Relaxed structures: amorphous Zr55Hf32Si7Al6 oxynitride with 34% N

A learned potential made each cell by melting and quenching, and DFT then relaxed it at 0 K.

A cell of the glass, with its volume free (Al2Hf12N22O42Si3Zr21), relaxed in r2SCAN+rVV10:
102
Lattice="10.9194 0 0 0 10.9194 0 0 0 10.9194" pbc="T T T"
Zr 2.368 7.024 0.231
O 7.101 7.014 0.242
O 1.572 9.017 0.17
O 3.116 0.314 0.255
O 10.146 2.927 0.351
O 7.161 3.049 0.464
N 4.298 6.35 0.564
Zr 5.426 8.33 0.661
O 1.152 5.25 0.796
Hf 6.982 0.959 0.939
O 8.818 5.489 1.25
O 0.102 0.1 1.429
Hf 8.789 3.51 1.644
N 6.372 9.978 1.631
O 4.857 3.97 1.736
Al 7.914 6.855 1.92
Zr 1.911 10.444 1.916
O 8.886 8.408 1.992
O 8.492 1.463 2.172
O 5.539 1.432 2.283
O 3.819 9.038 2.29
O 2.38 6.7 2.429
Hf 4.203 5.731 2.526
O 6.148 6.752 2.474
Al 7.763 9.549 2.711
Zr 0.95 4.944 2.779
O 0.995 8.817 2.88
O 3.183 0.833 3.006
Zr 4.064 2.679 3.149
N 10.324 3.524 3.203
Zr 5.001 10.495 3.281
Zr 9.891 1.382 3.621
O 7.694 3.747 3.554
N 2.714 4.271 3.563
O 8.382 6.828 3.713
O 0.778 0.551 3.828
Zr 10.12 8.265 3.795
O 9.064 10.231 3.762
O 10.8 6.275 3.904
Zr 2.704 7.991 4.184
N 6.614 9.224 4.164
Hf 9.103 4.997 4.441
N 4.318 6.639 4.403
Zr 6.37 7.184 4.651
O 4.904 3.493 4.762
N 3.514 9.77 5.022
N 5.859 0.784 5.085
Hf 6.791 2.746 5.157
O 0.728 8.776 5.23
N 8.601 1.491 5.287
Hf 3.418 5.026 5.543
O 7.306 5.468 5.489
Hf 7.632 10.483 5.476
Zr 1.58 10.826 5.474
O 8.864 8.59 5.77
O 2.899 1.285 6.148
N 2.11 6.732 6.085
N 9.879 4.395 6.191
Zr 4.485 0.004 6.497
O 5.926 7.393 6.599
Si 1.145 7.992 6.654
N 0.177 0.858 6.779
Zr 9.463 2.466 7.045
O 4.798 4.987 6.988
N 7.163 3.283 7.088
N 2.303 4.077 7.07
O 10.633 7.315 7.201
Si 9.17 8.187 7.347
O 6.572 10.166 7.269
Zr 0.403 5.127 7.374
Hf 6.794 5.503 7.475
N 1.401 9.409 7.556
Zr 1.799 2.189 7.833
O 4.011 9.391 7.827
Si 0.075 10.506 7.951
N 8.067 7.212 8.149
N 9.446 9.724 8.129
N 0.065 3.194 8.292
Zr 5.469 8.188 8.365
O 3.572 0.858 8.538
O 8.47 1.47 8.598
Zr 3.61 4.8 8.69
O 5.335 6.259 9.043
Hf 7.677 10.553 9.014
Hf 7.017 2.874 9.1
O 10.487 5.492 9.3
O 2.224 6.117 9.341
N 0.69 0.115 9.44
N 7.561 4.803 9.414
Zr 2.607 9.977 9.396
N 2.429 3.077 9.731
N 5.077 3.592 9.653
O 6.131 1.032 9.942
Hf 8.837 6.469 9.937
O 6.404 9.173 9.856
Hf 3.992 1.859 10.185
Zr 0.514 3.896 10.232
O 3.89 8.488 10.198
O 9.963 8.014 10.452
Zr 10.411 9.929 10.776
Zr 5.954 5.034 10.89
O 8.498 10.765 10.85

A cell of the glass, with its volume free (Al3Hf12N21O41Si2Zr20), relaxed in r2SCAN+rVV10:
99
Lattice="10.6564 0 0 0 10.6564 0 0 0 10.6564" pbc="T T T"
N 9.871 3.188 0.021
O 1.909 2.095 0.07
O 9.695 6.077 0.419
Zr 7.935 10.442 0.445
N 1.714 4.607 0.535
O 4.416 4.357 0.65
O 3.498 9.541 0.558
Zr 5.979 2.674 0.66
O 0.555 9.67 0.747
Hf 3.023 6.131 0.916
O 4.972 7.067 0.923
Zr 0.323 1.199 1.131
Hf 6.291 5.573 1.328
O 6.184 9.345 1.285
Zr 10.085 7.942 1.429
N 4.315 1.623 1.554
Zr 10.512 4.588 1.557
O 1.633 7.433 1.597
Zr 2.867 3.212 1.788
N 7.096 1.283 1.972
O 1.904 0.679 2.219
O 8.775 9.565 2.153
N 7.751 6.824 2.28
Zr 2.137 9.354 2.355
O 0.929 3.066 2.602
O 6.068 3.95 2.588
Al 6.483 8.11 2.635
Hf 5.412 0.268 2.734
O 9.74 1.181 2.937
N 3.199 5.166 2.929
N 8.953 3.99 2.981
O 10.648 6.05 3.158
O 4.017 9.482 3.209
N 0.218 9.219 3.379
Si 9.571 10.277 3.438
Zr 7.425 2.583 3.526
O 5.323 7.148 3.605
O 6.774 9.409 3.751
Hf 8.597 5.871 3.923
Zr 1.904 6.065 4.322
O 2.215 8.159 4.314
Zr 10.354 3.202 4.38
Zr 4.832 5.095 4.365
N 5.905 1.158 4.543
Al 4.064 8.193 4.498
O 6.909 4.896 4.873
O 3.943 3.388 5.145
O 9.374 7.336 5.15
O 9.182 10.219 5.061
O 1.315 4.276 5.209
O 0.551 1.707 5.429
N 8.532 2.438 5.389
Hf 0.246 8.71 5.417
N 3.782 6.389 5.52
Hf 6.687 9.946 5.611
Al 4.873 2.024 5.73
O 9.38 4.776 5.695
N 4.736 9.193 5.942
O 1.1 6.94 6.316
Hf 2.114 2.806 6.418
O 3.462 1.243 6.507
Zr 9.494 1.359 6.719
O 7.021 8.195 6.669
Zr 7.485 4.06 6.78
Hf 9.878 6.248 6.938
O 1.113 9.82 6.859
O 5.975 2.53 7.029
Zr 5.131 7.272 7.024
O 7.652 0.297 7.173
O 5.642 5.13 7.374
Zr 3.183 9.967 7.354
O 9.73 8.381 7.619
O 0.688 2.235 7.815
O 3.413 7.986 7.882
N 2.733 4.1 8.005
N 8.159 5.983 8.018
N 8.678 2.965 8.199
Zr 2.044 6.374 8.185
Hf 6.17 1.063 8.524
N 0.195 5.27 8.514
Zr 7.888 8.079 8.518
N 4.612 10.369 8.863
Zr 4.597 4.336 8.977
O 5.926 7.408 8.957
O 2.001 10.595 9.093
Zr 0.328 9.451 9.175
Zr 1.131 3.571 9.295
O 1.208 7.721 9.427
O 6.907 9.697 9.509
N 4.783 2.317 9.555
Hf 8.856 4.904 9.595
O 3.562 6.078 9.566
Si 8.949 2.089 9.673
N 9.769 0.602 9.955
N 7.365 1.591 10.097
Hf 5.115 8.75 10.241
Hf 3.446 0.75 10.327
O 9.086 8.575 10.326
N 6.94 4.561 10.421

A cell of the glass, with its volume free (Al2Hf12N22O42Si3Zr21), relaxed in r2SCAN+rVV10:
102
Lattice="10.842 0 0 0 10.842 0 0 0 10.842" pbc="T T T"
O 2.285 9.361 0.039
N 2.385 3.398 0.246
N 2.635 6.234 0.226
Zr 3.589 1.511 0.394
O 10.768 7.896 0.798
Zr 0.779 10.056 0.974
O 7.258 10.505 1.003
Zr 4.588 6.799 1.103
O 0.078 4.208 1.245
O 6.282 8.291 1.248
N 10.441 1.068 1.321
N 4.656 10.821 1.4
O 7.767 2.07 1.484
O 5.119 2.713 1.476
O 7.029 4.497 1.621
Hf 2.035 4.888 1.636
Zr 9.02 3.755 1.807
O 2.104 0.803 1.905
Si 7.229 9.277 2.127
Hf 6.199 1.139 2.309
O 3.93 5.103 2.392
O 8.725 8.829 2.55
Hf 10.174 7.248 2.7
O 3.765 8.214 2.667
O 1.337 9.261 2.849
O 5.96 6.51 3.048
Hf 3.301 10.359 2.958
N 9.2 5.561 3.135
N 1.125 6.199 3.145
Zr 5.714 4.567 3.175
Zr 0.291 1.368 3.366
O 1.743 3.257 3.365
N 6.658 10.047 3.549
N 9.733 2.919 3.578
O 4.319 1.355 3.676
Hf 2.26 7.641 4.006
O 6.802 1.889 4.124
Zr 0.222 4.547 4.174
Zr 5.391 7.997 4.408
O 1.979 0.493 4.484
N 9.848 7.785 4.707
O 9.809 0.455 4.819
Zr 8.587 9.505 4.782
N 4.186 9.691 4.824
Hf 2.923 2.224 4.957
N 6.892 4.586 5.048
Zr 8.368 6.274 5.144
N 3.84 6.832 5.102
Hf 5.58 0.418 5.199
Zr 8.295 2.905 5.166
O 4.392 3.797 5.323
N 7.171 7.986 5.503
O 1.002 2.643 5.654
O 9.645 4.647 5.707
O 1.52 8.524 5.718
O 1.303 5.424 5.933
Si 5.839 3.923 6.262
Hf 2.856 9.949 6.398
Zr 3.284 5.503 6.472
N 3.919 1.116 6.605
N 6.728 10.534 6.651
O 9.441 2.501 6.798
Zr 10.682 7.962 6.822
N 6.678 2.609 6.908
N 9.426 9.534 6.884
Zr 10.279 0.633 7.13
Zr 0.4 3.892 7.222
O 8.909 6.816 7.196
O 1.376 0.148 7.372
O 5.236 4.996 7.373
Hf 7.46 8.817 7.605
O 2.577 3.715 7.72
O 3.349 8.991 7.973
Zr 5.94 0.979 8.238
Zr 2.495 1.65 8.328
O 3.01 6.252 8.296
O 6.34 7.4 8.325
N 0.531 2.368 8.611
Zr 8.486 3.013 8.63
O 10.046 4.77 8.576
O 9.108 0.865 8.732
Al 6.001 5.815 8.817
Al 8.794 5.986 8.793
N 0.438 7.942 8.856
N 7.458 4.758 9.185
O 6.851 10.048 9.212
Zr 2.494 7.93 9.49
O 4.384 0.319 9.558
O 4.417 2.798 9.581
N 7.017 1.945 9.74
Zr 3.303 4.67 9.672
O 8.807 7.403 9.839
Si 10.175 8.219 10.12
O 1.868 0.962 10.209
N 5.118 5.364 10.388
O 4.464 8.068 10.361
O 9.926 9.841 10.445
O 9.339 2.896 10.55
Hf 5.453 9.718 10.631
Hf 0.539 2.509 10.73
Hf 6.206 3.589 10.73
Zr 8.674 0.784 10.76

A cell of the glass, with its volume free (Al2Hf12N22O42Si3Zr21), relaxed in r2SCAN+rVV10:
102
Lattice="10.8379 0 0 0 10.8379 0 0 0 10.8379" pbc="T T T"
Si 6.12 2.584 0.02
O 10.829 2.814 0.095
O 7.679 9.647 0.105
O 4.454 2.795 0.181
O 0.063 10.542 0.169
O 2.234 1.233 0.506
Zr 3.621 7.68 0.465
O 8.466 5.077 0.668
O 1.638 8.464 0.684
O 9.512 7.921 0.76
Zr 9.006 3.163 1.165
O 5.95 7.83 1.235
N 3.637 9.851 1.207
Hf 7.727 0.39 1.264
Zr 1.692 2.966 1.31
Zr 4.365 0.937 1.377
N 7.01 2.693 1.46
N 5.755 5.214 1.721
Hf 9.828 6.198 1.734
Hf 10.771 9.183 1.723
O 3.11 6.34 2.041
O 10.785 4.386 2.133
O 9.049 1.57 2.5
N 6.132 0.556 2.65
O 3.358 2.514 2.613
Al 6.286 6.741 2.566
O 0.308 7.405 2.761
N 9.086 9.857 2.81
O 8.044 6.872 2.948
Al 2.838 9.705 2.889
O 1.179 10.322 3.031
O 0.658 2.183 3.196
Hf 4.57 4.614 3.204
O 8.448 4.093 3.397
Hf 7.251 2.26 3.666
O 3.816 0.095 3.824
Zr 1.973 6.56 3.8
O 3.087 8.314 3.876
Zr 10.137 0.427 4.055
Hf 10.351 3.785 4.129
O 2.707 4.615 4.125
Si 5.534 10.773 4.116
N 5.5 6.35 4.175
Zr 8.074 8.634 4.228
Hf 2.255 1.564 4.413
N 5.901 3.663 4.477
N 6.098 9.213 4.507
O 0.229 5.614 4.623
Zr 7.353 5.314 4.927
N 9.009 1.838 5.051
N 6.132 1.092 5.212
Zr 4.527 7.794 5.355
O 0.957 3.194 5.524
O 9.049 9.982 5.542
N 8.375 7.111 5.697
N 0.825 0.562 5.791
N 2.942 6.503 5.852
N 3.392 2.063 5.973
N 9.28 4.256 6.089
O 0.528 8.053 6.129
Hf 5.321 2.875 6.29
Hf 2.462 4.488 6.32
Zr 10.156 6.152 6.472
Zr 7.595 0.478 6.602
Hf 10.29 2.415 6.727
O 3.244 9.193 6.761
N 6.644 5.238 6.86
O 5.399 7.833 7.245
Zr 10.469 9.609 7.174
O 7.042 2.34 7.319
Zr 2.236 1.026 7.457
Zr 7.287 7.184 7.544
Zr 2.057 7.56 7.502
N 4.03 4.053 7.574
O 9.44 0.705 7.748
N 1.183 5.484 7.679
O 6.332 10.387 7.745
Hf 7.885 4.107 7.982
O 8.814 8.725 7.988
N 1.063 2.414 8.294
N 9.122 5.84 8.343
Zr 4.622 9.549 8.272
O 0.344 8.126 8.607
O 0.885 10.584 8.604
O 9.595 3.147 8.653
O 3.431 0.235 8.992
Zr 0.35 4.462 9.295
O 2.919 8.373 9.332
Zr 3.975 4.243 9.545
Zr 10.417 1.247 9.576
Zr 9.572 7.445 9.602
N 6.411 3.79 9.667
N 7.315 7.264 9.76
O 4.494 6.082 10.147
O 5.197 8.901 10.079
Hf 2.043 10.158 10.397
O 2.138 4.19 10.502
O 8.682 1.513 10.652
O 10.754 5.931 10.654
Si 6.629 8.493 10.69
O 5.978 0.918 10.799
Zr 6.571 5.546 10.785

A cell of the glass, with its volume free (Al2Hf12N20O41Si2Zr20), relaxed in r2SCAN+rVV10:
97
Lattice="10.6642 0 0 0 10.6642 0 0 0 10.6642" pbc="T T T"
N 2.193 9.911 0.137
O 10.11 8.113 0.239
N 4.683 5.958 0.423
N 2.026 7.068 0.365
O 10.135 0.403 0.48
O 0.065 4.812 0.609
N 4.528 0.603 0.796
Si 8.497 8.102 0.772
O 5.013 8.743 0.919
O 5.564 3.196 1.001
Hf 7.623 3.162 1.17
O 1.74 1.992 1.299
N 7.947 9.654 1.278
Zr 0.276 6.606 1.64
O 9.487 2.498 1.713
O 2.425 4.577 1.742
Hf 3.721 7.368 1.699
Zr 3.711 3.015 1.816
O 8.703 6.901 1.843
Zr 2.479 0.081 2.01
Hf 6.009 10.286 2.016
Zr 0.456 3.532 2.257
O 7.072 1.282 2.69
Zr 9.513 0.431 2.805
O 3.039 9.044 2.89
O 7.202 3.962 3.023
O 3.643 1.401 3.137
O 10.264 5.166 3.078
O 1.959 6.795 3.07
O 4.509 6.373 3.234
N 0.769 10.505 3.216
O 10.379 7.734 3.555
O 4.273 3.827 3.725
Al 9.289 6.375 3.94
N 5.615 9.467 3.867
O 1.654 3.511 4.012
Hf 6.086 5.272 4.037
Zr 1.371 8.692 4.139
Zr 2.914 5.402 4.219
O 8.598 9.907 4.176
N 9.355 2.12 4.336
Zr 7.355 2.303 4.481
N 7.55 6.641 4.538
Zr 2.877 2.097 4.897
Zr 7.292 8.662 4.907
Si 4.523 9.468 5.154
O 3.22 8.495 5.471
N 6.724 4.057 5.613
O 4.624 5.833 5.639
O 9.819 5.842 5.632
N 3.808 0.256 5.695
O 2.114 6.357 5.942
O 0.709 9.452 5.939
Zr 10.26 2.417 6.149
O 6.728 1.141 6.169
O 1.44 1.446 6.294
O 5.535 8.745 6.365
N 3.768 2.965 6.488
Hf 8.134 5.239 6.645
O 0.964 3.927 6.686
O 8.115 8.469 6.822
O 9.356 0.777 6.913
Hf 5.191 4.33 7.085
Hf 0.565 5.917 7.125
Hf 2.179 10.321 7.131
Hf 4.899 1.207 7.183
Zr 3.949 7.167 7.156
Zr 9.864 9.512 7.312
N 8.826 3.34 7.455
O 6.584 5.873 7.806
O 0.251 7.742 7.999
Zr 7.779 1.662 8.068
Zr 2.304 3.18 8.087
N 5.903 2.771 8.226
O 9.386 5.744 8.227
N 3.762 5.377 8.256
O 2.841 8.681 8.289
Zr 6.768 8.872 8.342
N 3.131 1.037 8.576
N 0.621 10.27 8.596
N 5.714 10.608 8.728
O 1.228 5.062 8.915
O 5.134 7.853 8.917
O 8.429 10.071 8.94
O 0.467 2.594 9.098
Zr 9.76 4.273 9.465
Hf 1.122 8.442 9.714
Zr 6.349 5.963 9.93
Zr 4.126 9.715 9.907
Hf 1.093 0.932 10.06
Zr 5.276 1.952 10.06
O 3.379 3.267 10.149
O 7.529 7.688 10.133
Hf 2.936 5.306 10.249
N 7.509 1.667 10.262
N 7.886 4.628 10.445
Al 8.498 0.141 10.57

A cell of the glass, with its volume free (Al2Hf12N22O42Si3Zr21), relaxed in r2SCAN+rVV10:
102
Lattice="10.8966 0 0 0 10.8966 0 0 0 10.8966" pbc="T T T"
O 6.89 2.85 0.077
O 3.063 10.196 0.063
O 10.891 6.253 0.185
Hf 9.466 10.728 0.171
O 0.676 0.276 0.379
Zr 0.706 2.411 0.459
Hf 3.864 5.251 0.615
O 9.576 8.668 0.827
Hf 5.21 2.345 1.191
O 10.424 3.995 1.434
O 3.687 7.107 1.486
Hf 8.449 3.227 1.558
Si 0.3 5.423 1.56
O 1.55 8.66 1.624
N 1.968 5.048 1.704
O 7.851 7.012 1.717
O 5.681 9.559 1.803
Hf 2.285 10.845 1.894
O 4.171 0.822 2.041
Zr 7.66 9.106 2.089
N 9.001 10.693 2.182
N 1.665 2.102 2.292
N 4.56 3.982 2.3
O 6.836 1.95 2.492
Zr 10.645 8.998 2.761
O 7.626 4.514 2.917
N 10.789 6.384 2.899
Hf 2.154 6.981 2.981
O 9.605 2.3 3.092
Hf 2.726 3.81 3.215
O 0.748 10.704 3.226
O 3.203 9.718 3.496
Zr 8.593 6.3 3.561
Zr 5.003 10.638 3.654
N 9.028 8.392 3.786
Hf 8.233 0.936 3.861
Zr 6.072 3.486 4.101
Zr 0.436 1.653 4.151
N 6.99 10.063 4.195
O 4.753 1.804 4.437
N 1.067 8.08 4.409
N 2.423 5.581 4.512
O 9.79 0.307 4.944
O 2.09 2.846 4.897
N 7.139 7.22 4.873
Si 7.881 8.769 4.993
N 7.589 2.582 5.185
O 9.508 5.268 5.285
N 5.178 4.79 5.353
Zr 0.519 6.206 5.44
O 1.684 0.532 5.52
Hf 2.096 9.388 5.503
O 4.29 10.467 5.669
Hf 3.38 1.476 5.925
N 10.451 2.476 6.281
Zr 8.736 3.633 6.397
Zr 6.277 6.2 6.383
Zr 3.393 5.002 6.51
O 8.526 9.167 6.471
O 3.228 8.173 6.553
Zr 10.029 0.34 6.978
N 1.37 5.016 7.134
O 0.376 7.255 7.13
O 0.674 9.79 7.153
N 3.228 3.038 7.305
O 6.121 8.014 7.519
Zr 1.012 3.035 7.649
O 7.495 5.138 7.572
Zr 4.502 9.489 7.559
O 8.269 0.576 7.848
O 4.755 5.889 7.88
N 3.237 0.302 8.026
Al 10.77 8.534 8.226
Zr 7.681 9.341 8.409
O 0.301 1.179 8.46
O 5.885 2.72 8.465
N 6.022 10.531 8.493
O 8.433 3.037 8.579
Zr 3.955 2.099 9.005
Zr 0.724 5.979 8.961
O 9.84 7.163 9.023
O 9.767 9.806 9.001
Al 5.511 7.136 9.131
Zr 1.626 10.773 9.216
Hf 7.14 1.298 9.336
N 0.118 3.949 9.375
Zr 6.665 4.378 9.387
O 1.268 8.622 9.413
N 4.361 8.471 9.594
Si 9.432 3.508 9.809
O 7.224 7.721 9.763
O 2.167 1.971 9.975
O 2.54 6.103 10.023
O 5.143 1.069 10.436
O 5.552 5.808 10.367
O 4.277 3.495 10.558
N 8.486 4.759 10.571
N 7.487 10.449 10.611
Zr 5.341 9.979 10.681
N 9.473 2.047 10.821
Hf 8.842 6.865 10.779
Zr 2.662 8.087 10.79
